Relaxed point defects in AuTaNb2O8 (C2/c)

Each is one defect in a periodic cell, named by the atoms that it adds and removes. Nearby atoms may have rearranged, and its site needn't be the most stable one. Unless it was free, the lattice is the bulk crystal's, which may come from another functional.

Ta in place of one Au atom (Au7Nb16O64Ta9, charge +3, atomic moments summing to 0.9 μB), loosely relaxed in r2SCAN:
96
Lattice="-0.2001 5.8562 10.0765 -0.2001 -5.8562 10.0765 11.3404 2.9281 -4.5461" pbc="T T T"
O 10.172 3.571 -1.698
Ta 11.26 1.867 -0.765
O 7.983 0.59 0.02
O 10.123 2.286 0.835
O 9.883 5.123 0.886
Nb 8.633 1.059 1.714
Ta 11.148 3.953 1.77
O 1.02 -0.634 2.157
O 7.399 2.231 2.354
O 7.925 -0.599 2.53
O 7.661 5.092 2.527
Au 5.567 1.482 2.744
O 3.705 0.82 3.103
O 9.924 6.559 3.321
O 10.007 0.751 3.375
O 10.061 3.56 3.379
Nb 2.411 1.828 3.834
Nb 8.601 -1.081 4.216
Nb 8.548 4.739 4.31
Ta 11.139 7.741 4.258
O 1.092 -2.188 4.679
O 0.899 0.659 4.664
O 7.334 -2.173 4.884
O 7.851 0.593 5.043
O 7.341 3.641 5.041
O 7.849 6.436 5.043
Au 5.491 -1.44 5.246
Au 5.49 4.386 5.365
O 3.124 2.348 5.488
O 3.643 -0.709 5.589
O 9.923 -0.748 5.9
O 10.074 2.262 5.898
O 9.918 5.062 5.853
O 10.043 8.137 5.865
Nb 2.45 -1.837 6.32
Nb 2.421 4.015 6.308
Nb 8.553 1.097 6.687
Nb 8.514 6.938 6.749
O 1.065 -3.687 7.221
O 0.904 -0.631 7.166
O 0.995 2.154 7.193
O 7.259 2.096 7.434
O 7.368 -3.579 7.476
O 7.769 -0.608 7.557
O 7.817 5.276 7.571
Au 5.405 1.429 7.824
O 3.14 -2.315 8.004
O 3.087 3.535 7.999
O 3.577 0.677 8.218
O 10.006 3.533 8.389
O 9.879 6.633 8.365
O 9.75 0.698 8.532
Nb 2.431 -3.967 8.844
Ta -0.136 -1.053 8.82
Nb 2.378 1.883 8.826
Nb 8.561 -1.129 9.104
Nb 8.497 4.782 9.261
O 0.882 -5.21 9.666
O 1.123 -2.092 9.747
O 0.878 0.659 9.695
O 0.972 3.711 9.72
O 7.106 -2.052 9.976
O 7.273 3.656 9.954
O 7.421 0.407 10.247
Au 5.419 4.371 10.304
O 3.027 2.324 10.536
O 3.158 -3.48 10.555
O 3.572 5.088 10.67
O 9.912 2.297 10.879
O 9.852 5.082 10.9
O 4.31 -1.034 10.97
Ta 6.207 -0.84 11.149
Ta -0.187 -4.827 11.279
Ta -0.216 1.036 11.314
Nb 2.586 -1.832 11.356
Nb 2.336 3.992 11.381
Nb 8.668 1.101 11.739
O 0.919 -3.692 12.239
O 0.86 -0.674 12.192
O 0.932 2.16 12.259
O 7.279 2.021 12.443
Au 5.392 1.448 12.739
O 2.959 -2.309 13.07
O 3.54 0.778 13.099
O 3.025 3.493 13.066
O 9.896 3.552 13.425
Ta -0.236 -1.04 13.747
Nb 2.286 1.848 13.892
O 0.766 0.604 14.737
O 0.849 -2.17 14.751
O 2.961 2.34 15.563
O 3.441 -0.709 15.686
Ta -0.299 1.056 16.372
O 0.672 -0.672 17.235
Au 5.322 1.492 17.823
O 3.466 0.804 18.208

Nb in place of one O atom (Au8Nb17O63Ta8, charge +1, atomic moments summing to 1.8 μB), loosely relaxed in r2SCAN:
96
Lattice="-0.2001 5.8562 10.0765 -0.2001 -5.8562 10.0765 11.3404 2.9281 -4.5461" pbc="T T T"
O 7.472 2.117 -2.658
O 10.195 3.533 -1.671
Ta 11.251 1.869 -0.773
O 7.469 3.616 -0.132
O 7.973 0.584 0.022
O 10.025 5.066 0.822
O 10.185 2.243 0.859
Nb 8.646 1.054 1.717
Ta 11.187 3.929 1.732
O 1.037 -0.632 2.163
O 7.444 2.212 2.402
O 7.917 -0.593 2.536
O 7.931 5.295 2.537
Au 5.573 1.54 2.721
O 3.721 0.827 3.073
O 10.036 6.613 3.333
O 10.001 0.766 3.371
O 10.094 3.564 3.356
Nb 2.445 1.872 3.807
Nb 8.599 -1.063 4.224
Nb 8.584 4.77 4.216
Ta 11.158 1.905 4.324
O 1.13 -2.225 4.636
O 0.982 0.617 4.671
O 7.368 -2.178 4.934
O 7.344 3.67 4.934
O 7.861 6.453 5.02
O 7.852 0.584 5.056
Au 5.498 4.434 5.192
Au 5.514 -1.495 5.301
O 3.162 2.372 5.467
O 3.669 -0.787 5.691
O 9.933 -0.74 5.871
O 10.027 2.286 5.908
O 9.911 5.106 5.87
O 10.078 8.118 5.881
Nb 2.484 4.098 6.237
Nb 2.393 -1.86 6.384
Nb 8.541 6.907 6.712
Ta 11.09 -1.882 6.79
Nb 8.501 1.057 6.76
Ta 11.113 3.992 6.79
O 1.072 -3.679 7.176
O 0.939 -0.644 7.202
O 1.025 2.168 7.167
O 7.202 2.063 7.517
O 7.807 -0.618 7.568
O 7.819 5.248 7.566
Au 5.428 7.255 7.776
O 3.186 3.499 7.894
O 3.141 -2.359 8.013
O 3.581 6.52 8.119
Au 5.455 1.408 8.312
O 9.878 0.786 8.374
O 10.008 3.589 8.415
O 9.885 6.614 8.381
Nb 2.244 2.04 8.794
Ta -0.176 4.847 8.79
Nb 2.4 -4.038 8.852
O 3.639 0.641 8.882
Nb 8.463 -1.117 9.266
Nb 8.489 4.785 9.256
O 0.889 -5.211 9.727
O 1.082 -2.091 9.743
O 0.794 0.685 9.686
O 1.059 3.677 9.67
O 7.291 3.626 9.955
O 7.734 0.553 10.113
Au 5.435 4.328 10.271
O 3.128 -3.537 10.496
Au 5.212 -1.778 10.637
O 2.995 2.305 10.63
O 3.594 5.048 10.64
Nb 4.041 0.53 10.918
O 9.993 2.273 10.913
O 9.843 5.088 10.907
Nb 2.521 -1.802 11.316
Nb 2.305 4.066 11.422
Nb 8.511 1.068 11.746
O 0.858 -0.581 12.213
O 0.923 2.239 12.25
O 0.906 -3.709 12.269
O 7.415 2.271 12.557
O 3.593 0.887 12.902
Au 5.527 1.698 12.923
O 2.954 -2.277 13.04
O 3.054 3.539 13.056
O 9.942 3.58 13.46
Ta -0.249 -1.021 13.782
Nb 2.261 1.916 13.91
O 0.908 -2.151 14.739
O 0.796 0.66 14.739
O 3.461 -0.627 15.531
O 2.985 2.313 15.542
Ta -0.318 1.03 16.353
O 0.75 -0.632 17.254

Nb in place of one O atom (Au8Nb17O63Ta8, charge +3), loosely relaxed in r2SCAN:
96
Lattice="-0.2001 5.8562 10.0765 -0.2001 -5.8562 10.0765 11.3404 2.9281 -4.5461" pbc="T T T"
O 7.483 2.147 -2.638
O 10.182 3.532 -1.672
Ta 11.239 1.853 -0.756
O 7.968 0.574 0.03
O 10.015 5.069 0.813
O 10.175 2.244 0.867
Nb 8.623 1.045 1.733
Ta 11.15 3.914 1.726
O 1.039 -0.62 2.185
O 7.441 2.235 2.399
O 7.91 -0.602 2.542
O 7.922 5.319 2.533
Au 5.572 1.567 2.711
O 3.714 0.878 3.065
O 10.051 6.611 3.324
O 10.001 0.757 3.371
O 10.087 3.566 3.356
Nb 2.409 1.867 3.804
Nb 8.591 -1.083 4.229
Nb 8.561 4.783 4.22
Ta 11.161 7.769 4.247
Ta 11.147 1.903 4.305
O 1.126 -2.25 4.628
O 0.976 0.614 4.674
O 7.369 -2.208 4.933
O 7.308 3.698 4.93
O 7.856 6.465 5.023
O 7.848 0.571 5.052
Au 5.463 4.456 5.201
Au 5.509 -1.534 5.278
O 3.16 2.391 5.468
O 3.665 -0.825 5.665
O 9.929 -0.749 5.867
O 10.036 2.299 5.903
O 9.91 5.103 5.857
O 10.096 8.102 5.883
Nb 2.463 4.076 6.217
Nb 2.379 -1.869 6.376
Nb 8.499 1.063 6.745
Nb 8.525 6.914 6.725
Ta 11.081 -1.883 6.793
Ta 11.095 3.996 6.785
O 1.095 -3.702 7.175
O 0.938 -0.649 7.199
O 1.044 2.124 7.177
O 7.221 2.095 7.505
O 7.789 -0.602 7.57
O 7.82 5.252 7.568
Au 5.444 7.269 7.802
O 3.14 -2.363 8.003
O 3.152 3.453 7.955
O 3.603 6.523 8.169
Au 5.475 1.473 8.31
O 9.878 0.779 8.365
O 10.024 3.586 8.414
O 9.888 6.608 8.377
Nb 2.22 2.031 8.787
Nb 2.404 -4.034 8.86
O 3.658 0.667 8.874
Nb 8.44 -1.121 9.254
Nb 8.487 4.789 9.26
O 0.904 -5.221 9.737
O 1.081 -2.066 9.748
O 0.817 0.724 9.665
O 1.074 3.633 9.666
O 7.198 -2.186 9.962
O 7.317 3.6 9.952
O 7.728 0.566 10.108
Au 5.447 4.238 10.296
O 3.122 -3.482 10.514
O 2.965 2.251 10.637
Au 5.207 -1.693 10.687
O 3.604 4.921 10.69
Nb 4.182 0.652 10.88
O 10.023 2.268 10.905
O 9.855 5.082 10.91
Nb 2.503 -1.771 11.313
Nb 2.244 4.044 11.467
Nb 8.517 1.071 11.737
O 0.869 -0.574 12.198
O 0.941 2.232 12.237
O 0.903 -3.699 12.265
O 7.446 2.305 12.547
O 3.673 0.87 12.855
Au 5.566 1.759 12.931
O 2.933 -2.255 13.015
O 3.041 3.492 13.076
O 9.965 3.563 13.455
Ta -0.263 -1.021 13.763
Nb 2.283 1.855 13.905
O 0.92 -2.14 14.738
O 0.82 0.669 14.719
O 3.412 -0.615 15.532
O 2.995 2.29 15.512
Ta -0.316 1.026 16.35
O 0.786 -0.668 17.256

Nb in place of one O atom (Au8Nb17O63Ta8, charge +5), loosely relaxed in r2SCAN:
96
Lattice="-0.2001 5.8562 10.0765 -0.2001 -5.8562 10.0765 11.3404 2.9281 -4.5461" pbc="T T T"
O 10.164 3.558 -1.665
Ta 11.217 1.838 -0.721
O 7.928 0.499 0.032
O 9.939 5.049 0.814
O 10.109 2.241 0.867
Nb 8.57 1.003 1.745
Ta 11.06 3.885 1.732
O 1.031 -0.599 2.224
O 7.383 2.189 2.393
O 7.886 -0.65 2.549
O 7.906 5.349 2.561
Au 5.543 1.469 2.771
O 3.689 0.776 3.143
O 10.085 6.602 3.33
O 9.977 0.746 3.354
O 10.053 3.552 3.372
Nb 2.409 1.792 3.883
Nb 8.579 -1.129 4.228
Ta 11.16 1.857 4.283
Nb 8.536 4.785 4.252
O 1.097 -2.257 4.652
O 0.935 0.604 4.693
O 7.23 3.749 4.923
O 7.372 -2.256 4.96
O 7.857 0.538 5.042
O 7.869 6.482 5.048
Au 5.386 4.531 5.142
Au 5.511 -1.577 5.274
O 3.176 2.404 5.498
O 3.665 -0.862 5.656
O 9.923 -0.781 5.869
O 10.075 2.274 5.903
O 9.927 5.073 5.859
O 10.126 8.099 5.898
Nb 2.473 4.146 6.14
Nb 2.366 -1.884 6.37
Nb 8.546 1.051 6.712
Ta 11.063 -1.885 6.827
Nb 8.522 6.931 6.758
O 1.111 -3.719 7.165
O 0.91 -0.672 7.184
O 1.025 2.074 7.155
O 7.36 2.212 7.437
O 7.333 -3.643 7.488
O 7.752 -0.556 7.582
O 7.824 5.254 7.574
O 3.108 3.524 7.912
O 3.115 -2.368 8.019
Au 5.587 1.669 8.147
O 3.638 6.565 8.129
O 9.901 0.749 8.354
O 10.067 3.559 8.397
O 9.885 6.593 8.385
Nb 2.166 2.104 8.708
Nb 2.392 -4.058 8.827
O 3.815 0.97 8.82
Ta -0.172 4.859 8.797
Ta 11.058 1.892 9.222
Nb 8.507 4.759 9.249
Nb 8.313 -1.118 9.27
O 1.027 -2.183 9.741
O 0.865 0.668 9.655
O 1.089 3.6 9.679
O 0.938 -5.236 9.763
O 6.923 -2.025 9.93
O 7.349 3.549 9.966
O 7.68 0.604 10.137
Au 5.452 3.972 10.394
O 3.153 -3.502 10.529
Au 4.897 -1.361 10.546
O 2.883 2.157 10.691
O 3.639 4.706 10.739
Nb 4.464 1.169 10.788
O 10.044 2.244 10.903
O 9.852 5.058 10.896
Ta -0.218 1.04 11.294
Nb 2.351 -1.987 11.406
Nb 2.175 4.001 11.55
Nb 8.537 1.055 11.762
O 0.988 -3.66 12.212
O 0.934 -0.631 12.196
O 0.97 2.198 12.251
O 7.602 2.387 12.611
O 3.856 0.993 12.779
Au 5.73 1.867 13.025
O 2.995 -2.349 13.056
O 3.011 3.465 13.124
O 10.003 3.557 13.465
Nb 2.356 1.757 13.913
O 0.931 -2.162 14.729
O 0.834 0.643 14.715
O 3.338 -0.498 15.37
O 3.004 2.275 15.511
Ta -0.309 1.017 16.334
O 0.807 -0.67 17.25
Au 5.282 1.459 17.839

Nb in place of one O atom (Au8Nb17O63Ta8, charge +7), loosely relaxed in r2SCAN:
96
Lattice="-0.2001 5.8562 10.0765 -0.2001 -5.8562 10.0765 11.3404 2.9281 -4.5461" pbc="T T T"
O 10.368 3.785 -1.651
Ta 11.251 1.805 -0.779
O 7.314 3.441 -0.158
O 7.884 0.659 0.072
O 10.175 4.952 0.748
O 10.196 2.253 0.825
Nb 8.643 1.108 1.746
O 1.031 -0.596 2.143
O 7.883 5.349 2.449
O 7.979 2.654 2.513
O 7.844 -0.488 2.591
Au 6.084 2.029 2.64
O 1.749 2.206 2.687
O 4.385 1.093 2.946
O 9.986 6.598 3.175
O 10.029 0.718 3.382
O 10.173 3.543 3.51
Nb 8.473 4.707 4.129
Nb 3.076 0.979 4.155
Nb 8.506 -1.038 4.256
Ta 11.155 1.829 4.347
O 1.118 -2.173 4.696
O 0.974 0.644 4.663
O 7.195 -2.034 4.964
O 7.263 3.683 4.972
O 7.821 6.392 4.967
O 7.881 0.652 5.094
O 3.178 2.452 5.212
Au 5.353 -1.329 5.296
Au 5.454 4.472 5.312
O 3.452 -0.535 5.417
O 9.876 5.099 5.795
O 9.996 8.069 5.761
O 9.957 -0.793 5.913
O 10.131 2.262 5.963
Nb 2.497 4.057 6.305
Nb 2.502 -1.965 6.4
Ta 10.95 -2.248 6.531
Ta -0.113 0.847 6.495
Nb 8.388 6.76 6.718
Nb 8.57 1.034 6.777
O 1.118 2.095 7.123
O 1.146 -3.581 7.229
O 0.929 -0.706 7.217
O 7.482 -3.506 7.331
O 7.354 2.109 7.527
O 7.848 -0.632 7.597
O 7.667 5.2 7.623
Au 5.649 -4.282 7.689
Au 5.494 1.417 7.862
O 3.181 3.487 7.934
O 3.191 -2.307 8.073
O 3.653 0.631 8.145
O 9.948 3.683 8.348
O 9.832 6.657 8.328
O 10.132 0.709 8.487
Ta -0.156 4.742 8.612
Nb 2.47 1.817 8.797
Nb 2.506 -4.039 8.89
Nb 8.264 -1.179 9.319
Ta 11.022 2.449 9.346
Nb 8.33 4.853 9.357
O 0.978 3.679 9.637
O 0.919 -5.238 9.683
O 0.925 0.636 9.686
O 1.074 -2.181 9.817
O 7.788 0.522 10.08
O 7.323 3.536 10.066
Au 5.479 4.341 10.285
O 3.084 2.34 10.499
O 3.05 -3.603 10.637
Au 5.411 -1.65 10.627
O 3.614 5.103 10.56
O 9.907 2.434 10.936
O 9.8 5.194 10.946
O 3.591 -0.992 11.121
Ta -0.215 1.115 11.193
Nb 2.362 4.015 11.233
Nb 2.188 -2.025 11.438
Nb 8.33 1.198 11.785
Ta 10.972 4.133 11.934
O 0.938 2.181 12.221
O 0.864 -0.666 12.313
O 7.108 2.239 12.572
Au 5.269 1.493 12.911
O 3.02 3.658 12.995
O 3.441 0.705 13.208
O 9.913 3.594 13.475
Nb 2.363 2.01 13.795
Nb -0.009 -3.449 13.909
O 0.77 -1.974 14.837
O 0.775 0.827 14.793
O 3.039 2.4 15.575
O 3.436 -0.597 15.716
O 0.773 -0.565 17.207
O 3.617 0.862 18.234

Nb in place of one O atom (Au8Nb17O63Ta8, charge -1, atomic moments summing to 1.7 μB), loosely relaxed in r2SCAN:
96
Lattice="-0.2001 5.8562 10.0765 -0.2001 -5.8562 10.0765 11.3404 2.9281 -4.5461" pbc="T T T"
O 7.469 2.11 -2.67
O 10.194 3.534 -1.674
O 7.535 3.572 -0.128
O 7.968 0.585 0.017
O 10.188 2.238 0.849
O 10.026 5.064 0.824
Nb 8.667 1.059 1.7
Ta 11.205 3.922 1.716
O 1.025 -0.64 2.134
O 7.465 2.21 2.407
O 7.916 -0.584 2.532
O 7.936 5.281 2.544
Au 5.587 1.539 2.718
O 3.748 0.794 3.077
O 10.092 3.564 3.35
O 10.024 6.617 3.338
O 9.994 0.765 3.368
Ta -0.065 -1.051 3.749
Nb 2.497 1.894 3.803
Nb 8.607 -1.055 4.217
Nb 8.604 4.758 4.214
Ta 11.161 7.781 4.246
Ta 11.163 1.901 4.32
O 1.115 -2.214 4.653
O 0.983 0.616 4.663
O 7.367 -2.161 4.931
O 7.365 3.657 4.936
O 7.867 6.441 5.023
O 7.856 0.589 5.056
Au 5.517 4.415 5.19
Au 5.515 -1.474 5.309
O 3.146 2.352 5.511
O 3.672 -0.762 5.701
O 9.934 -0.743 5.875
O 10.023 2.276 5.907
O 9.914 5.103 5.875
O 10.059 8.122 5.878
Nb 2.486 4.1 6.242
Nb 2.411 -1.87 6.378
Nb 8.549 6.903 6.71
Ta 11.102 -1.887 6.796
Nb 8.508 1.048 6.766
O 1.051 -3.669 7.179
O 0.933 -0.649 7.195
O 1.005 2.177 7.161
O 7.212 2.066 7.511
O 7.808 -0.623 7.566
O 7.814 5.244 7.564
Au 5.42 7.255 7.752
O 3.171 3.524 7.904
O 3.142 -2.347 8.022
Au 5.442 1.421 8.269
O 9.875 0.789 8.383
O 9.991 3.591 8.414
O 9.878 6.615 8.382
Nb 2.236 2.048 8.801
Nb 2.394 -4.023 8.861
O 3.627 0.664 8.851
Nb 8.475 -1.114 9.272
Nb 8.484 4.783 9.254
O 0.876 -5.207 9.717
O 1.071 -2.115 9.714
O 0.778 0.672 9.683
O 1.043 3.69 9.671
O 7.271 3.637 9.953
O 7.726 0.543 10.115
Au 5.423 4.381 10.255
O 3.136 -3.546 10.488
O 3.049 2.355 10.615
O 3.598 5.166 10.598
Au 5.299 -1.826 10.836
Nb 3.928 0.406 10.913
O 9.964 2.272 10.919
O 9.826 5.084 10.908
Nb 2.512 -1.803 11.325
Ta -0.221 1.057 11.347
Nb 2.383 4.078 11.385
Nb 8.496 1.065 11.752
O 0.832 -0.589 12.219
O 0.916 2.237 12.238
O 0.907 -3.721 12.281
O 7.391 2.262 12.549
O 3.562 0.872 12.898
Au 5.493 1.648 12.856
O 3.084 3.569 13.047
O 2.966 -2.301 13.096
O 9.926 3.584 13.461
Ta -0.245 -1.02 13.803
Nb 2.27 1.981 13.907
O 0.888 -2.159 14.756
O 0.77 0.643 14.752
O 3.488 -0.647 15.54
O 2.987 2.316 15.583
Ta -0.312 1.029 16.347
O 0.731 -0.623 17.256
O 3.366 0.69 18.159

Nb in place of one O atom (Au8Nb17O63Ta8, charge -3), loosely relaxed in r2SCAN:
96
Lattice="-0.2001 5.8562 10.0765 -0.2001 -5.8562 10.0765 11.3404 2.9281 -4.5461" pbc="T T T"
O 10.182 3.552 -1.678
O 7.531 3.58 -0.126
O 8 0.556 -0.049
O 10.147 2.222 0.794
O 10.036 5.046 0.847
Nb 8.639 1.036 1.638
O 1.034 -0.592 2.135
O 7.4 2.158 2.346
O 7.854 -0.618 2.479
O 7.954 5.266 2.559
Au 5.526 1.515 2.684
O 3.679 0.809 3.066
O 9.921 0.66 3.289
O 10.011 3.462 3.297
O 10.057 6.584 3.357
Ta -0.06 -1.036 3.739
Nb 2.46 1.945 3.798
Nb 8.569 -1.053 4.161
Nb 8.646 4.719 4.221
Ta 11.097 1.768 4.308
Ta 11.152 7.802 4.261
O 1.121 -2.19 4.645
O 0.956 0.626 4.659
O 7.307 -2.126 4.903
O 7.382 3.64 4.931
O 7.828 0.582 5.036
O 7.907 6.418 5.017
Au 5.471 -1.427 5.333
Au 5.534 4.348 5.286
O 3.11 2.298 5.544
O 3.697 5.061 5.643
O 3.642 -0.676 5.739
O 9.906 -0.738 5.849
O 10.02 5.035 5.809
O 10.014 2.207 5.888
O 10.038 8.145 5.89
Ta -0.119 0.952 6.299
Nb 2.427 -1.869 6.369
Nb 2.464 3.951 6.405
Nb 8.495 1.042 6.746
Nb 8.558 6.893 6.708
Ta 11.086 -1.864 6.787
O 0.85 -0.765 7.118
O 1.047 -3.685 7.201
O 1 2.104 7.236
O 7.287 -3.731 7.387
O 7.216 2.099 7.465
O 7.869 5.221 7.507
O 7.81 -0.614 7.583
Au 5.444 7.255 7.748
O 3.131 -2.32 8.043
O 3.079 3.478 8.064
Au 5.416 1.501 8.192
O 9.863 0.823 8.391
O 10.108 3.655 8.415
O 9.894 6.621 8.358
O 3.642 0.777 8.849
Nb 2.395 -3.996 8.883
Nb 2.027 1.974 9.143
Nb 8.59 4.739 9.189
Nb 8.487 -1.112 9.288
O 0.718 0.464 9.41
O 0.866 -5.173 9.716
O 1.05 -2.198 9.715
O 1.065 3.816 9.745
O 7.332 3.648 9.907
O 7.738 0.545 10.138
Au 5.5 4.448 10.252
O 3.165 -3.503 10.497
O 3.225 2.543 10.671
O 3.688 5.251 10.681
Nb 3.877 0.495 10.842
Au 5.298 -1.708 10.853
O 9.966 2.274 10.912
O 9.845 5.074 10.902
Ta 0.009 1.03 11.193
Nb 2.52 -1.751 11.292
Nb 2.462 4.15 11.455
Nb 8.53 1.04 11.766
O 0.848 -0.613 12.175
O 0.866 -3.69 12.286
O 0.98 2.303 12.318
O 7.383 2.209 12.559
Au 5.478 1.614 12.823
O 3.519 0.915 12.875
O 2.94 -2.274 13.081
O 3.131 3.67 13.141
O 9.903 3.572 13.461
Ta -0.238 -0.985 13.787
Nb 2.251 2.005 13.854
O 0.876 -2.131 14.761
O 0.798 0.665 14.761
O 2.959 2.342 15.58
Ta -0.295 1.018 16.351
O 0.721 -0.636 17.259
O 3.387 0.726 18.188

Nb in place of one O atom (Au8Nb17O63Ta8, charge +2, atomic moments summing to 0.9 μB), loosely relaxed in r2SCAN:
96
Lattice="-0.2001 5.8562 10.0765 -0.2001 -5.8562 10.0765 11.3404 2.9281 -4.5461" pbc="T T T"
O 7.483 2.139 -2.646
O 10.185 3.531 -1.671
Ta 11.243 1.856 -0.758
O 7.969 0.572 0.027
O 10.017 5.066 0.817
O 10.175 2.241 0.862
Nb 8.63 1.048 1.725
Ta 11.165 3.922 1.734
O 1.037 -0.628 2.175
O 7.447 2.234 2.399
O 7.905 -0.596 2.539
O 7.923 5.316 2.533
Au 5.573 1.575 2.71
O 3.717 0.878 3.057
O 10.043 6.618 3.327
O 9.994 0.762 3.368
O 10.081 3.562 3.354
Nb 2.413 1.869 3.81
Nb 8.592 -1.074 4.224
Nb 8.57 4.778 4.216
Ta 11.151 1.899 4.32
O 1.123 -2.245 4.635
O 0.975 0.609 4.673
O 7.368 -2.201 4.929
O 7.311 3.7 4.926
O 7.86 6.464 5.02
O 7.843 0.573 5.056
Au 5.467 4.469 5.188
Au 5.509 -1.528 5.276
O 3.163 2.389 5.451
O 3.664 -0.821 5.662
O 9.925 -0.748 5.868
O 10.024 2.284 5.908
O 9.907 5.102 5.861
O 10.089 8.111 5.88
Nb 2.486 4.105 6.226
Nb 2.376 -1.864 6.376
Nb 8.534 6.913 6.717
Ta 11.081 -1.884 6.791
Nb 8.496 1.057 6.753
Ta 11.107 3.991 6.777
O 1.088 -3.687 7.172
O 0.934 -0.649 7.201
O 1.024 2.15 7.171
O 7.221 2.093 7.51
O 7.79 -0.61 7.575
O 7.82 5.253 7.566
Au 5.441 7.268 7.791
O 3.183 3.489 7.889
O 3.138 -2.356 8.003
O 3.597 6.533 8.157
O 9.876 0.776 8.368
Au 5.489 1.463 8.354
O 10.019 3.582 8.411
O 9.887 6.609 8.377
Nb 2.239 2.034 8.774
Ta -0.169 4.844 8.79
Nb 2.399 -4.027 8.859
O 3.67 0.646 8.889
Nb 8.448 -1.122 9.262
Nb 8.496 4.785 9.253
O 0.9 -5.213 9.733
O 1.077 -2.094 9.745
O 0.792 0.673 9.679
O 1.06 3.653 9.671
O 7.22 -2.199 9.969
O 7.323 3.601 9.951
O 7.737 0.564 10.111
Au 5.45 4.235 10.286
O 3.127 -3.494 10.507
O 2.946 2.232 10.656
O 3.605 4.919 10.674
Au 5.227 -1.716 10.763
Nb 4.154 0.629 10.873
O 10.012 2.27 10.906
O 9.85 5.082 10.906
Nb 2.505 -1.779 11.313
Nb 2.251 4.031 11.451
Nb 8.52 1.073 11.742
O 0.867 -0.581 12.201
O 0.899 -3.702 12.261
O 0.931 2.227 12.253
O 7.442 2.305 12.546
O 3.671 0.876 12.872
Au 5.566 1.748 12.931
O 2.928 -2.255 13.019
O 3.033 3.494 13.078
O 9.953 3.579 13.455
Ta -0.258 -1.026 13.768
Nb 2.288 1.854 13.908
O 0.913 -2.148 14.73
O 0.814 0.667 14.723
O 3.427 -0.583 15.513
O 2.991 2.298 15.521
Ta -0.317 1.028 16.354
O 0.76 -0.639 17.25

Nb in place of one O atom (Au8Nb17O63Ta8, charge +4, atomic moments summing to 0.9 μB), loosely relaxed in r2SCAN:
96
Lattice="-0.2001 5.8562 10.0765 -0.2001 -5.8562 10.0765 11.3404 2.9281 -4.5461" pbc="T T T"
O 7.498 2.159 -2.62
O 10.171 3.541 -1.664
Ta 11.226 1.841 -0.743
O 7.952 0.538 0.025
O 9.982 5.052 0.813
O 10.147 2.236 0.867
Nb 8.596 1.021 1.732
Ta 11.111 3.898 1.73
O 1.031 -0.604 2.204
O 7.419 2.22 2.383
O 7.897 -0.626 2.544
O 7.913 5.328 2.541
Au 5.564 1.527 2.73
O 3.707 0.849 3.107
O 10.062 6.604 3.327
O 9.989 0.746 3.364
O 10.077 3.554 3.368
Nb 2.398 1.828 3.848
Nb 8.586 -1.1 4.228
Nb 8.552 4.779 4.229
Ta 11.156 7.777 4.248
Ta 11.151 1.876 4.294
O 1.118 -2.259 4.633
O 0.959 0.6 4.687
O 7.375 -2.234 4.941
O 7.285 3.707 4.927
O 7.848 0.558 5.048
O 7.862 6.465 5.03
Au 5.443 4.476 5.189
Au 5.514 -1.563 5.275
O 3.165 2.392 5.482
O 3.67 -0.85 5.667
O 9.924 -0.759 5.87
O 10.057 2.285 5.903
O 9.924 5.087 5.854
O 10.105 8.102 5.89
Nb 2.468 4.104 6.19
Nb 2.375 -1.88 6.375
Nb 8.524 1.059 6.727
Nb 8.526 6.915 6.735
Ta 11.073 -1.876 6.814
Ta 11.112 3.983 6.767
O 1.1 -3.715 7.173
O 0.927 -0.664 7.194
O 1.027 2.107 7.168
O 7.295 2.151 7.485
O 7.773 -0.583 7.572
O 7.826 5.244 7.565
Au 5.454 7.282 7.789
O 3.133 3.488 7.936
O 3.123 -2.369 8.02
Au 5.532 1.583 8.245
O 3.609 6.547 8.161
O 9.89 0.757 8.362
O 10.049 3.565 8.403
O 9.887 6.596 8.378
Nb 2.382 -4.044 8.841
O 3.735 0.822 8.84
Nb 2.188 2.067 8.756
Nb 8.383 -1.12 9.256
Nb 8.497 4.766 9.25
O 1.058 -2.121 9.748
O 0.854 0.689 9.667
O 1.08 3.632 9.668
O 0.912 -5.22 9.753
O 7.058 -2.107 9.942
O 7.329 3.579 9.96
O 7.716 0.582 10.116
Au 5.444 4.128 10.35
O 3.109 -3.5 10.548
Au 5.067 -1.545 10.595
O 2.917 2.247 10.649
O 3.62 4.876 10.717
Nb 4.326 0.908 10.843
O 10.039 2.251 10.902
O 9.855 5.065 10.899
Nb 2.447 -1.874 11.352
Nb 2.225 4.05 11.495
Nb 8.527 1.061 11.747
O 0.937 -3.672 12.245
O 0.911 -0.61 12.193
O 0.949 2.218 12.243
O 7.505 2.334 12.571
O 3.74 0.93 12.821
O 2.97 -2.299 13.027
Au 5.63 1.819 12.994
O 3.029 3.494 13.091
O 9.979 3.56 13.456
Ta -0.266 -1.037 13.76
Nb 2.301 1.831 13.904
O 0.931 -2.157 14.727
O 0.83 0.654 14.714
O 3.394 -0.574 15.483
O 2.994 2.283 15.513
Ta -0.315 1.014 16.338
O 0.792 -0.669 17.255
